Relaxed structures: P-3m1 BaMg2Bi2(10-11) on I-42d CuGaS2(101)

2 cells of BaMg2Bi2(10-11) on 3 of CuGaS2(101), with [1-210] along [1-3-1]; the film is strained by +4.3% and −0.6% in the plane and −0.6% along its normal. The learned potential PET-MAD placed the film on the substrate, for up to three pairs of terminations. DFT then relaxed up to 6 Å on each side of the interface, with the rest of the substrate held and the rest of the film rigid, and the same atoms of each slab alone.

The interface (12 Ba, 24 Bi, 30 Cu, 30 Ga, 24 Mg and 60 S atoms), relaxed in r2SCAN+rVV10:
180
Lattice="7.9583 5.8653 0 -7.9583 5.8653 0 0 0 57.6" pbc="T T F"
S -6.631 5.031 6.617
S -1.326 5.031 6.617
S 3.98 5.031 6.617
S 1.266 2.735 7.604
S -1.387 8.601 7.604
S 3.919 8.601 7.604
Ga -5.686 6.636 7.743
Ga -0.381 6.636 7.743
Ga 4.925 6.636 7.743
Ga -2.661 4.394 8.297
Ga 2.645 4.394 8.297
Ga -0.008 10.259 8.297
S -3.904 6.236 9.025
S 1.401 6.236 9.025
S 6.707 6.236 9.025
Cu 0.099 2.175 9.486
Cu -2.554 8.04 9.486
Cu 2.752 8.04 9.486
S -1.339 3.873 10.127
S 3.967 3.873 10.127
S 1.314 9.738 10.127
Cu -5.339 5.646 10.708
Cu -0.033 5.646 10.708
Cu 5.272 5.646 10.708
S 1.327 1.569 11.32
S -1.326 7.435 11.32
S 3.98 7.435 11.32
Ga -2.653 3.332 11.909
Ga 2.653 3.332 11.909
Ga 0 9.197 11.909
S -3.982 5.098 12.501
S 1.324 5.098 12.501
S 6.629 5.098 12.501
Ga 0 0.999 13.092
Ga -2.653 6.865 13.092
Ga 2.653 6.865 13.092
S -1.326 2.767 13.686
S -3.979 8.632 13.686
S 1.326 8.632 13.686
Cu -5.306 4.532 14.275
Cu 0 4.532 14.275
Cu 5.306 4.532 14.275
S -6.629 6.298 14.867
S -1.324 6.298 14.867
S 3.982 6.298 14.867
Cu -2.653 2.199 15.458
Cu 2.653 2.199 15.458
Cu 0 8.065 15.458
S -3.979 3.964 16.047
S 1.326 3.964 16.047
S -1.326 9.83 16.047
Ga -2.653 5.732 16.641
Ga 2.653 5.732 16.641
Ga 0 11.597 16.641
S -1.329 1.633 17.232
S -3.982 7.498 17.232
S 1.324 7.498 17.232
Ga 0 3.399 17.824
Ga -2.653 9.264 17.824
Ga 2.653 9.264 17.824
S -6.632 5.166 18.418
S -1.326 5.166 18.418
S 3.979 5.166 18.418
Cu -5.306 6.931 19.007
Cu 0 6.932 19.007
Cu 5.306 6.931 19.007
S 1.329 2.832 19.598
S -1.324 8.698 19.598
S 3.982 8.698 19.598
Cu -2.653 4.599 20.19
Cu 2.653 4.599 20.19
Cu 0 10.464 20.19
S -3.979 6.364 20.779
S 1.326 6.364 20.779
S 6.632 6.364 20.779
Ga 0 2.266 21.373
Ga -2.653 8.131 21.373
Ga 2.653 8.131 21.373
S -1.329 4.032 21.964
S 3.977 4.032 21.964
S 1.324 9.898 21.964
Ga -5.306 5.798 22.556
Ga 0 5.798 22.556
Ga 5.306 5.799 22.556
S 1.326 1.701 23.149
S -1.326 7.566 23.149
S 3.979 7.566 23.149
Cu -2.653 3.466 23.739
Cu 2.653 3.466 23.739
Cu 0 9.331 23.739
S -3.962 5.233 24.316
S 1.323 5.229 24.347
S 6.645 5.236 24.329
Cu 0.022 1.124 24.943
Cu -2.646 6.994 24.927
Cu 2.656 6.989 24.935
S -1.31 2.899 25.485
S -3.967 8.78 25.473
S 1.343 8.781 25.478
Ga -5.257 4.646 26.107
Ga -0.014 4.657 26.133
Ga 5.309 4.66 26.098
S -6.555 6.435 26.677
S -1.364 6.403 26.715
S 4.042 6.472 26.671
Ga -0.012 8.172 27.215
Ga -2.548 2.358 27.331
Ga 2.719 2.357 27.286
S 1.307 4.066 27.948
S -3.891 4.158 27.9
S -1.346 9.934 27.9
Cu 2.333 6.041 27.97
Cu 7.71 6.006 28.048
Cu -2.685 6.016 28.526
S 1.186 7.646 29.022
S -1.403 1.701 29.11
S -4.025 7.732 29.071
Cu 2.69 9.286 29.437
Cu 0.455 2.826 29.653
Cu -2.774 9.504 29.697
Mg -4.816 6.136 30.864
Mg -0.516 8.745 31.028
Bi -1.861 6.225 31.494
Ba 1.752 5.714 31.564
Ba -2.311 2.799 31.808
Bi 5.403 5.031 31.911
Bi 2.174 9.432 31.958
Bi 1.355 2.283 32.079
Mg -3.593 8.349 32.864
Mg 0.265 11.42 32.895
Mg -1.597 5.899 34.438
Mg 2.456 8.8 34.747
Bi 1.314 6.186 35.233
Bi -2.617 3.256 35.323
Ba 4.964 5.583 35.489
Ba 0.992 2.696 35.553
Bi -3.321 7.956 35.788
Bi 0.659 10.889 35.788
Mg -4.383 5.314 36.6
Mg -0.404 8.246 36.6
Mg -2.378 2.921 38.207
Mg 1.601 5.854 38.207
Bi 0.538 3.212 39.019
Bi 4.517 6.145 39.019
Ba -3.756 8.492 39.267
Ba 0.223 11.425 39.267
Bi -4.077 4.975 39.515
Bi -0.098 7.907 39.515
Mg -1.16 5.265 40.327
Mg 2.819 8.198 40.327
Mg 0.845 2.873 41.934
Mg 4.824 5.805 41.934
Bi -0.218 0.231 42.747
Bi 3.761 3.164 42.747
Ba -4.512 5.511 42.995
Ba -0.533 8.444 42.995
Bi -0.854 4.926 43.243
Bi 3.125 7.859 43.243
Mg -1.917 2.284 44.055
Mg 2.063 5.216 44.055
Mg -3.891 8.689 45.662
Mg 0.089 11.622 45.662
Bi -4.953 6.048 46.474
Bi -0.974 8.981 46.474
Ba -1.29 5.463 46.722
Ba 2.69 8.395 46.722
Bi -1.607 1.921 46.993
Bi 2.372 4.854 46.993
Mg 1.321 2.202 47.834
Mg 5.3 5.135 47.834
Mg -4.592 5.579 49.359
Mg -0.613 8.512 49.359
Bi -1.727 5.95 50.261
Bi 2.253 8.883 50.261
Ba -2.049 2.469 50.465
Ba 1.93 5.402 50.465
Bi 1.63 1.885 50.754
Bi 5.609 4.817 50.754
Mg -3.45 8.067 50.981
Mg 0.53 10.999 50.981

The strained slab of P-3m1 BaMg2Bi2(10-11) alone (12 Ba, 24 Bi and 24 Mg atoms), relaxed in r2SCAN+rVV10:
60
Lattice="7.9583 5.8653 0 -7.9583 5.8653 0 0 0 33.6" pbc="T T F"
Mg -4.808 5.941 6.951
Mg -0.828 8.874 6.951
Bi -1.919 6.252 7.168
Bi 2.06 9.184 7.168
Ba -2.232 2.753 7.49
Ba 1.747 5.686 7.49
Bi 1.415 2.215 7.641
Bi 5.394 5.147 7.641
Mg -3.67 8.436 8.583
Mg 0.309 11.368 8.583
Mg -1.62 5.922 10.113
Mg 2.359 8.855 10.113
Bi -2.676 3.278 10.939
Bi 1.303 6.21 10.939
Ba 1.002 2.682 11.197
Ba 4.981 5.614 11.197
Bi -3.317 7.963 11.463
Bi 0.662 10.896 11.463
Mg -4.38 5.32 12.275
Mg -0.401 8.253 12.275
Mg -2.375 2.928 13.883
Mg 1.604 5.861 13.883
Bi 0.541 3.219 14.695
Bi 4.521 6.152 14.695
Ba -3.753 8.499 14.943
Ba 0.226 11.432 14.943
Bi -4.074 4.982 15.191
Bi -0.095 7.914 15.191
Mg -1.157 5.272 16.003
Mg 2.822 8.204 16.003
Mg 0.848 2.88 17.61
Mg 4.827 5.812 17.61
Bi -0.215 0.238 18.422
Bi 3.764 3.171 18.422
Ba -4.509 5.518 18.67
Ba -0.53 8.451 18.67
Bi -0.851 4.933 18.919
Bi 3.128 7.866 18.919
Mg -1.913 2.291 19.73
Mg 2.066 5.223 19.73
Mg -3.888 8.696 21.338
Mg 0.092 11.629 21.338
Bi -4.95 6.055 22.15
Bi -0.971 8.988 22.15
Ba -1.286 5.47 22.398
Ba 2.693 8.402 22.398
Bi -1.604 1.928 22.669
Bi 2.375 4.861 22.669
Mg 1.324 2.209 23.51
Mg 5.303 5.141 23.51
Mg -4.589 5.586 25.035
Mg -0.61 8.519 25.035
Bi -1.724 5.957 25.937
Bi 2.256 8.89 25.937
Ba -2.046 2.476 26.141
Ba 1.933 5.409 26.141
Bi 1.633 1.892 26.43
Bi 5.612 4.824 26.43
Mg -3.447 8.074 26.657
Mg 0.533 11.006 26.657

The interface (12 Ba, 24 Bi, 30 Cu, 30 Ga, 24 Mg and 60 S atoms), relaxed in r2SCAN+rVV10:
180
Lattice="7.9583 5.8653 0 -7.9583 5.8653 0 0 0 57.6" pbc="T T F"
S -1.647 1.563 6.67
S -4.299 7.428 6.67
S 1.006 7.428 6.67
Cu -0.073 0.267 7.224
Cu -2.726 6.132 7.224
Cu 2.58 6.132 7.224
Cu -0.305 2.854 7.877
Cu -2.958 8.719 7.877
Cu 2.348 8.719 7.877
S -6.537 4.95 8.176
S -1.231 4.95 8.176
S 4.074 4.95 8.176
Ga -5.22 6.821 8.627
Ga 0.085 6.821 8.627
Ga 5.391 6.821 8.627
S 1.361 2.685 9.333
S -1.292 8.55 9.333
S 4.013 8.55 9.333
Ga -2.66 4.486 9.922
Ga 2.645 4.486 9.922
Ga -0.008 10.351 9.922
S -3.987 6.245 10.507
S 1.318 6.245 10.507
S 6.624 6.245 10.507
Cu 0.001 2.138 11.084
Cu -2.652 8.004 11.084
Cu 2.654 8.004 11.084
S -1.324 3.899 11.684
S 3.982 3.899 11.684
S 1.329 9.764 11.684
Cu -5.306 5.665 12.275
Cu 0 5.665 12.275
Cu 5.306 5.665 12.275
S 1.326 1.565 12.864
S -1.326 7.43 12.864
S 3.979 7.43 12.864
Ga -2.653 3.332 13.458
Ga 2.653 3.332 13.458
Ga 0 9.197 13.458
S -3.982 5.098 14.05
S 1.324 5.098 14.05
S 6.629 5.098 14.05
Ga 0 0.999 14.641
Ga -2.653 6.865 14.641
Ga 2.653 6.865 14.641
S -1.326 2.767 15.235
S -3.979 8.632 15.235
S 1.326 8.632 15.235
Cu -5.306 4.532 15.824
Cu 0 4.532 15.824
Cu 5.306 4.532 15.824
S -6.629 6.298 16.415
S -1.324 6.298 16.415
S 3.982 6.298 16.415
Cu -2.653 2.199 17.007
Cu 2.653 2.199 17.007
Cu 0 8.065 17.007
S -3.979 3.964 17.596
S 1.326 3.964 17.596
S -1.326 9.83 17.596
Ga -2.653 5.732 18.19
Ga 2.653 5.732 18.19
Ga 0 11.597 18.19
S -1.329 1.633 18.781
S -3.982 7.498 18.781
S 1.324 7.498 18.781
Ga 0 3.399 19.373
Ga -2.653 9.264 19.373
Ga 2.653 9.264 19.373
S -6.632 5.166 19.967
S -1.326 5.166 19.967
S 3.979 5.166 19.967
Cu -5.306 6.931 20.556
Cu 0 6.932 20.556
Cu 5.306 6.931 20.556
S 1.329 2.832 21.147
S -1.324 8.698 21.147
S 3.982 8.698 21.147
Cu -2.653 4.599 21.739
Cu 2.653 4.599 21.739
Cu 0 10.464 21.739
S -3.979 6.364 22.328
S 1.326 6.364 22.328
S 6.632 6.364 22.328
Ga 0 2.266 22.922
Ga -2.653 8.131 22.922
Ga 2.653 8.131 22.922
S -1.329 4.032 23.513
S 3.977 4.032 23.513
S 1.324 9.898 23.513
Ga -5.287 5.793 24.098
Ga -0.006 5.807 24.099
Ga 5.305 5.8 24.085
S 1.346 1.684 24.691
S -1.327 7.578 24.711
S 3.978 7.556 24.683
Cu 2.679 3.443 25.341
Cu -2.65 3.452 25.287
Cu 0.006 9.346 25.291
S -3.894 5.289 25.833
S 1.281 5.196 25.868
S 6.6 5.223 25.864
Cu 2.655 6.921 26.422
Cu 0.06 1.064 26.469
Cu -2.578 7.062 26.572
S -1.304 2.794 26.993
S 1.448 8.783 26.964
S -4.048 8.713 27.196
Ga -5.179 4.644 27.597
Ga -0.148 4.72 27.611
Ga 5.212 4.664 27.599
S -6.54 6.398 28.239
S 3.829 6.347 28.264
S -1.222 6.594 28.361
Ga -2.64 2.144 28.758
Ga 0.241 8.312 28.826
Ga 2.549 2.401 29.061
S -3.552 4.224 29.091
S -1.191 10.065 29.196
S 0.964 3.971 29.391
Mg -7.537 5.887 30.461
Mg -3.502 3.391 31.363
Bi 5.735 6.705 31.43
Ba 2.14 5.845 31.453
Bi 1.509 9.276 31.502
Ba -2.026 8.706 31.772
Bi 2.442 2.164 31.905
Bi -1.539 5.343 32.19
Mg -0.493 2.738 32.811
Mg -4.297 5.709 33.023
Mg 1.316 8.936 34.446
Mg 5.385 6.137 34.466
Bi 2.491 6.356 35.197
Bi -1.554 9.334 35.248
Ba 2.778 2.864 35.477
Ba -1.125 5.778 35.563
Bi -0.873 2.245 35.765
Bi -4.852 5.178 35.765
Mg 4.169 8.401 36.577
Mg 0.19 11.334 36.577
Mg 2.164 6.008 38.184
Mg -1.815 8.941 38.184
Bi 3.227 3.367 38.997
Bi -0.752 6.3 38.997
Ba -0.437 2.782 39.245
Ba -4.416 5.715 39.245
Bi 3.863 8.062 39.493
Bi -0.116 10.995 39.493
Mg 4.925 5.42 40.305
Mg 0.946 8.352 40.305
Mg 2.921 3.027 41.912
Mg -1.059 5.96 41.912
Bi 0.004 3.319 42.724
Bi -3.975 6.251 42.724
Ba -3.66 2.733 42.972
Ba -7.639 5.666 42.972
Bi 4.619 5.081 43.22
Bi 0.64 8.014 43.22
Mg 1.703 5.371 44.032
Mg -2.277 8.304 44.032
Mg -0.302 2.979 45.639
Mg -4.282 5.911 45.639
Bi -3.219 3.27 46.452
Bi -7.198 6.203 46.452
Ba 5.055 5.617 46.7
Ba 1.076 8.55 46.7
Bi 1.393 5.009 46.971
Bi -2.586 7.941 46.971
Mg 2.444 2.357 47.812
Mg -1.535 5.289 47.812
Mg -3.58 2.801 49.337
Mg -7.559 5.734 49.337
Bi 5.492 6.105 50.239
Bi 1.513 9.038 50.239
Ba 1.836 5.556 50.443
Ba -2.144 8.489 50.443
Bi 2.136 2.039 50.731
Bi -1.844 4.972 50.731
Mg -0.743 2.356 50.959
Mg -4.723 5.289 50.959
